Relaxed surfaces of Ta5Ge3 (I4/mcm)

Miller indices refer to the conventional cell with roughly a = 6.6 Å, c = 12.0 Å. A slab's termination, or an adsorbate's site, needn't be the most stable one. Unless it was free, the lattice is the bulk crystal's, which may come from another functional.

A (001) slab (12 Ge and 20 Ta atoms), relaxed in r2SCAN with the first 16 atoms held:
32
Lattice="6.6273 0 0 0 6.6273 0 0 0 25.0729" pbc="T T F"
Ta 2.328 0.985 6.346
Ta 5.642 2.328 6.346
Ta 0.985 4.299 6.346
Ta 4.299 5.642 6.346
Ge 0 0 7.313
Ge 3.314 3.314 7.313
Ta 4.393 1.079 8.439
Ta 1.079 2.235 8.439
Ta 5.548 4.393 8.439
Ta 2.235 5.548 8.439
Ta 0 0 10.361
Ge 2.412 0.902 10.361
Ge 5.726 2.412 10.361
Ta 3.314 3.314 10.361
Ge 0.902 4.215 10.361
Ge 4.215 5.726 10.361
Ta 4.376 1.062 12.233
Ta 1.062 2.252 12.233
Ta 5.565 4.376 12.233
Ta 2.252 5.565 12.233
Ge 0 0 13.392
Ge 3.314 3.314 13.392
Ta 2.258 1.055 14.533
Ta 5.572 2.258 14.533
Ta 1.055 4.369 14.533
Ta 4.369 5.572 14.533
Ta 0 0 16.203
Ta 3.314 3.314 16.203
Ge 4.222 0.908 16.521
Ge 0.908 2.405 16.521
Ge 5.719 4.222 16.521
Ge 2.405 5.719 16.521

A (001) slab with OH added as an adsorbate (12 Ge, 1 H, 1 O and 20 Ta atoms), relaxed in r2SCAN with the first 16 atoms held:
34
Lattice="6.6273 0 0 0 6.6273 0 0 0 25.0729" pbc="T T F"
Ge 4.222 0.908 6.072
Ge 0.908 2.406 6.072
Ge 5.719 4.222 6.072
Ge 2.406 5.719 6.072
Ta 0 0 6.39
Ta 3.314 3.314 6.39
Ta 2.258 1.055 8.057
Ta 5.572 2.258 8.057
Ta 1.055 4.369 8.057
Ta 4.369 5.572 8.057
Ge 0 0 9.206
Ge 3.314 3.314 9.206
Ta 4.379 1.066 10.361
Ta 1.066 2.248 10.361
Ta 5.562 4.379 10.361
Ta 2.248 5.562 10.361
Ta 6.62 0.01 12.232
Ge 2.421 0.881 12.207
Ge 5.734 2.435 12.209
Ta 3.303 3.309 12.232
Ge 0.907 4.24 12.249
Ge 4.221 5.706 12.233
Ta 4.418 1.075 14.067
Ta 1.121 2.232 14.082
Ta 5.537 4.366 14.184
Ta 2.285 5.548 14.223
Ge 0.046 6.574 15.23
Ge 3.376 3.327 15.393
Ta 0.799 4.046 16.126
Ta 4.214 5.935 16.218
Ta 2.18 1.186 16.36
Ta 5.489 1.981 16.436
O 0.767 2.247 17.628
H 0.782 2.369 18.584

A (001) slab with OH added as an adsorbate (12 Ge, 1 H, 1 O and 20 Ta atoms), relaxed in r2SCAN with the first 16 atoms held:
34
Lattice="6.6273 0 0 0 6.6273 0 0 0 25.0729" pbc="T T F"
Ge 4.222 0.908 6.072
Ge 0.908 2.406 6.072
Ge 5.719 4.222 6.072
Ge 2.406 5.719 6.072
Ta 0 0 6.39
Ta 3.314 3.314 6.39
Ta 2.258 1.055 8.057
Ta 5.572 2.258 8.057
Ta 1.055 4.369 8.057
Ta 4.369 5.572 8.057
Ge 0 0 9.206
Ge 3.314 3.314 9.206
Ta 4.379 1.066 10.361
Ta 1.066 2.248 10.361
Ta 5.562 4.379 10.361
Ta 2.248 5.562 10.361
Ta 0 0 12.249
Ge 2.402 0.912 12.214
Ge 5.738 2.424 12.227
Ta 3.314 3.314 12.249
Ge 0.889 4.203 12.227
Ge 4.226 5.715 12.214
Ta 4.387 1.074 14.057
Ta 2.24 5.554 14.057
Ta 1.075 2.239 14.183
Ta 5.552 4.389 14.183
Ge 0 0 15.287
Ge 3.314 3.314 15.287
Ta 2.425 0.889 16.256
Ta 5.482 2.169 16.341
Ta 1.145 4.459 16.341
Ta 4.202 5.739 16.256
O 0 3.314 17.725
H 0 3.314 18.685

A (001) slab (12 Ge and 20 Ta atoms), relaxed in r2SCAN with the first 16 atoms held:
32
Lattice="6.6273 0 0 0 6.6273 0 0 0 25.0729" pbc="T T F"
Ge 4.222 0.908 6.072
Ge 0.908 2.406 6.072
Ge 5.719 4.222 6.072
Ge 2.406 5.719 6.072
Ta 0 0 6.39
Ta 3.314 3.314 6.39
Ta 2.258 1.055 8.057
Ta 5.572 2.258 8.057
Ta 1.055 4.369 8.057
Ta 4.369 5.572 8.057
Ge 0 0 9.206
Ge 3.314 3.314 9.206
Ta 4.379 1.066 10.361
Ta 1.066 2.248 10.361
Ta 5.562 4.379 10.361
Ta 2.248 5.562 10.361
Ta 6.618 0.008 12.234
Ge 2.423 0.876 12.208
Ge 5.736 2.437 12.208
Ta 3.305 3.305 12.234
Ge 0.908 4.24 12.245
Ge 4.222 5.7 12.246
Ta 4.43 1.087 14.073
Ta 1.117 2.227 14.073
Ta 5.573 4.387 14.214
Ta 2.255 5.556 14.213
Ge 3.365 3.34 15.31
Ge 0.051 6.606 15.317
Ta 0.854 4.001 16.175
Ta 4.164 5.943 16.176
Ta 2.184 1.234 16.373
Ta 5.489 2.083 16.373
